Relaxed structures: C2/c Ta2O5(100) on P2/c NiWO4(120)

2 cells of Ta2O5(100) on 1 of NiWO4(120), with [010] along [001]; the film is strained by +1.1% and −2.8% in the plane and +0.4% along its normal. The learned potential PET-MAD placed the film on the substrate, for up to three pairs of terminations. DFT then relaxed up to 6 Å on each side of the interface, with the rest of the substrate held and the rest of the film rigid, and the same atoms of each slab alone.

The interface (16 Ni, 124 O, 24 Ta and 16 W atoms), relaxed in r2SCAN+rVV10:
180
Lattice="4.89 0 0 -0.0401 10.7144 0 0 0 53.76" pbc="T T F"
O 0.711 5.124 7.453
O 4.346 8.455 7.57
Ni 0.626 6.974 8.018
O 1.527 2.332 8.412
W 1.45 4.073 8.701
O 2.759 10.478 8.718
O 3.063 4.756 8.865
O 2.135 7.769 9.005
W 3.605 9.003 9.096
Ni 1.275 0.723 9.658
O 4.682 7.123 9.923
O 0.288 9.588 9.975
O 4.431 1.648 10.143
O 0.574 4.386 10.235
Ni 3.745 5.429 10.612
W 1.246 7.885 10.953
O 2.782 8.948 11.08
O 2.008 6.321 11.345
O 2.957 3.675 11.383
O 2.145 1.015 11.502
W 3.71 2.065 11.678
Ni 1.262 4.473 12.194
O 0.451 8.313 12.489
O 4.605 0.383 12.568
O 0.374 2.723 12.596
O 4.434 5.591 12.564
Ni 3.644 9.368 12.952
W 1.253 1.059 13.463
O 2.817 2.132 13.654
O 2.912 7.599 13.803
O 1.978 10.174 13.797
O 2.114 4.926 13.946
W 3.678 6 14.137
Ni 1.222 8.422 14.55
O 0.487 1.475 15.043
O 4.559 4.284 14.984
O 0.351 6.651 15.011
O 4.423 9.459 14.953
Ni 3.688 2.512 15.445
W 1.232 4.935 15.859
O 2.796 6.008 16.05
O 2.932 0.761 16.199
O 1.998 3.336 16.193
O 2.094 8.802 16.342
W 3.657 9.876 16.533
Ni 1.242 1.584 16.946
O 4.444 2.621 17.349
O 0.467 5.351 17.439
O 4.538 8.16 17.38
O 0.332 10.527 17.407
Ni 3.667 6.388 17.841
W 1.212 8.811 18.255
O 2.776 9.884 18.446
O 2.912 4.637 18.595
O 1.978 7.212 18.589
O 2.113 1.964 18.738
W 3.678 3.037 18.929
Ni 1.222 5.46 19.342
O 4.423 6.497 19.745
O 4.559 1.322 19.776
O 0.351 3.688 19.803
O 0.447 9.227 19.835
Ni 3.647 10.264 20.238
W 1.232 1.973 20.651
O 2.796 3.046 20.842
O 1.998 0.373 20.985
O 2.892 8.513 20.991
O 2.094 5.84 21.133
W 3.648 6.897 21.318
Ni 1.206 9.34 21.768
O 0.442 2.393 22.215
O 4.525 5.224 22.181
O 0.325 7.58 22.201
O 4.405 10.354 22.234
Ni 3.638 3.465 22.618
W 1.191 5.903 23.1
O 2.771 6.942 23.28
O 2.89 1.682 23.383
O 1.959 4.283 23.393
O 2.078 9.742 23.64
W 3.687 0.131 23.795
Ni 1.159 2.533 24.084
O 4.355 3.546 24.543
O 0.436 6.324 24.625
O 0.334 0.775 24.664
O 4.557 9.073 24.762
Ni 3.644 7.236 25.078
W 1.257 9.716 25.523
O 2.837 0.18 25.707
O 1.877 3.107 25.819
O 2.103 8.231 25.893
W 3.451 3.829 26.058
O 3.328 5.598 26.178
O 0.589 10.293 27.17
O 4.32 2.722 27.261
Ni 3.752 0.511 27.452
O 2.303 1.481 28.496
O 2.614 4.245 28.488
O 2.905 9.636 28.517
O 2.233 6.964 28.617
Ta 3.665 2.782 29.244
Ta 1.291 10.655 29.203
O 4.668 1.064 29.318
O 4.668 6.442 29.292
Ta 1.387 5.435 29.405
Ta 3.601 8.042 29.401
O 0.269 3.853 29.634
O 0.373 9.015 29.56
O 1.904 0.185 31.043
O 2.999 2.864 31.073
O 2.967 8.206 31.149
O 2.021 5.586 31.152
O 0.351 2.098 32.458
O 4.619 4.773 32.459
O 0.332 7.456 32.477
O 4.57 10.145 32.475
Ta 1.305 0.558 32.795
Ta 3.665 3.219 32.806
Ta 1.258 5.914 32.884
Ta 3.664 8.603 32.884
O 2.86 1.478 33.649
O 2.114 4.158 33.665
O 2.84 6.839 33.689
O 2.078 9.518 33.66
O 0.417 0.481 34.78
O 4.562 3.161 34.778
O 0.397 5.838 34.78
O 4.542 8.518 34.778
Ta 3.754 1.394 35.604
Ta 1.227 4.067 35.603
Ta 3.734 6.751 35.604
Ta 1.207 9.424 35.603
O 2.207 2.566 35.993
O 2.756 5.247 35.993
O 2.187 7.923 35.993
O 2.736 10.604 35.993
O 4.47 1.761 37.338
O 0.5 4.437 37.336
O 4.45 7.118 37.338
O 0.48 9.795 37.336
O 2.215 0.954 38.68
O 2.759 3.634 38.683
O 2.195 6.311 38.68
O 2.739 8.991 38.683
Ta 3.743 2.134 39.068
Ta 1.214 4.809 39.066
Ta 3.723 7.491 39.068
Ta 1.194 10.166 39.066
O 4.573 0.364 39.895
O 0.407 3.042 39.896
O 4.553 5.721 39.895
O 0.387 8.399 39.896
O 2.856 2.022 41.002
O 2.111 4.702 40.999
O 2.836 7.379 41.002
O 2.091 10.059 40.999
Ta 3.7 0.261 41.823
Ta 1.291 2.945 41.824
Ta 3.68 5.618 41.823
Ta 1.27 8.302 41.824
O 0.365 1.402 42.212
O 4.609 4.078 42.211
O 0.345 6.76 42.212
O 4.589 9.435 42.211
O 3.023 0.644 43.556
O 1.956 3.325 43.56
O 3.002 6.002 43.556
O 1.936 8.682 43.56
Ta 3.587 0.755 45.359
O 4.721 2.318 45.422
Ta 1.383 3.434 45.362
O 0.232 4.994 45.392
Ta 3.567 6.112 45.359
O 4.701 7.675 45.422
Ta 1.363 8.792 45.362
O 0.212 10.351 45.392
O 2.279 1.926 46.156
O 2.675 4.609 46.175
O 2.259 7.283 46.156
O 2.655 9.966 46.175

The strained slab of C2/c Ta2O5(100) alone (60 O and 24 Ta atoms), relaxed in r2SCAN+rVV10:
84
Lattice="4.89 0 0 -0.0401 10.7144 0 0 0 30.72" pbc="T T F"
O 2.285 1.617 6.522
O 2.7 4.298 6.54
O 2.264 6.975 6.522
O 2.68 9.656 6.54
Ta 1.41 0.096 7.335
O 4.739 1.23 7.335
Ta 3.583 2.772 7.334
O 0.246 3.907 7.315
Ta 1.39 5.454 7.335
O 4.72 6.588 7.335
Ta 3.563 8.13 7.334
O 0.226 9.264 7.315
O 1.98 0.218 9.134
O 3.011 2.893 9.134
O 1.96 5.576 9.134
O 2.99 8.25 9.134
O 0.365 2.12 10.496
O 4.614 4.798 10.493
O 0.345 7.478 10.496
O 4.594 10.155 10.493
Ta 1.3 0.576 10.873
Ta 3.686 3.25 10.873
Ta 1.28 5.933 10.873
Ta 3.665 8.607 10.872
O 2.872 1.496 11.695
O 2.116 4.175 11.693
O 2.852 6.854 11.695
O 2.095 9.533 11.693
O 0.426 0.498 12.807
O 4.572 3.178 12.805
O 0.406 5.855 12.807
O 4.551 8.535 12.805
Ta 3.763 1.411 13.632
Ta 1.236 4.084 13.63
Ta 3.743 6.768 13.632
Ta 1.216 9.441 13.63
O 2.217 2.583 14.02
O 2.766 5.263 14.02
O 2.197 7.94 14.02
O 2.746 10.621 14.02
O 4.479 1.778 15.365
O 0.509 4.454 15.363
O 4.459 7.135 15.365
O 0.489 9.811 15.363
O 2.224 0.971 16.707
O 2.768 3.651 16.71
O 2.204 6.328 16.707
O 2.748 9.008 16.71
Ta 3.752 2.151 17.095
Ta 1.224 4.826 17.093
Ta 3.732 7.508 17.095
Ta 1.203 10.183 17.093
O 4.582 0.381 17.922
O 0.416 3.059 17.923
O 4.562 5.738 17.922
O 0.396 8.416 17.923
O 2.866 2.039 19.029
O 2.121 4.718 19.026
O 2.846 7.396 19.029
O 2.101 10.076 19.026
Ta 3.71 0.278 19.85
Ta 3.69 5.635 19.85
Ta 1.3 2.962 19.851
Ta 1.28 8.319 19.851
O 0.375 1.419 20.239
O 4.618 4.095 20.238
O 0.355 6.776 20.239
O 4.598 9.452 20.238
O 3.032 0.661 21.583
O 1.965 3.341 21.587
O 3.012 6.018 21.583
O 1.945 8.698 21.587
Ta 3.596 0.771 23.386
O 4.73 2.335 23.448
Ta 1.393 3.451 23.389
O 0.241 5.01 23.419
Ta 3.576 6.128 23.386
O 4.71 7.692 23.448
Ta 1.373 8.808 23.389
O 0.221 10.367 23.419
O 2.289 1.943 24.183
O 2.684 4.626 24.202
O 2.269 7.3 24.183
O 2.664 9.983 24.202
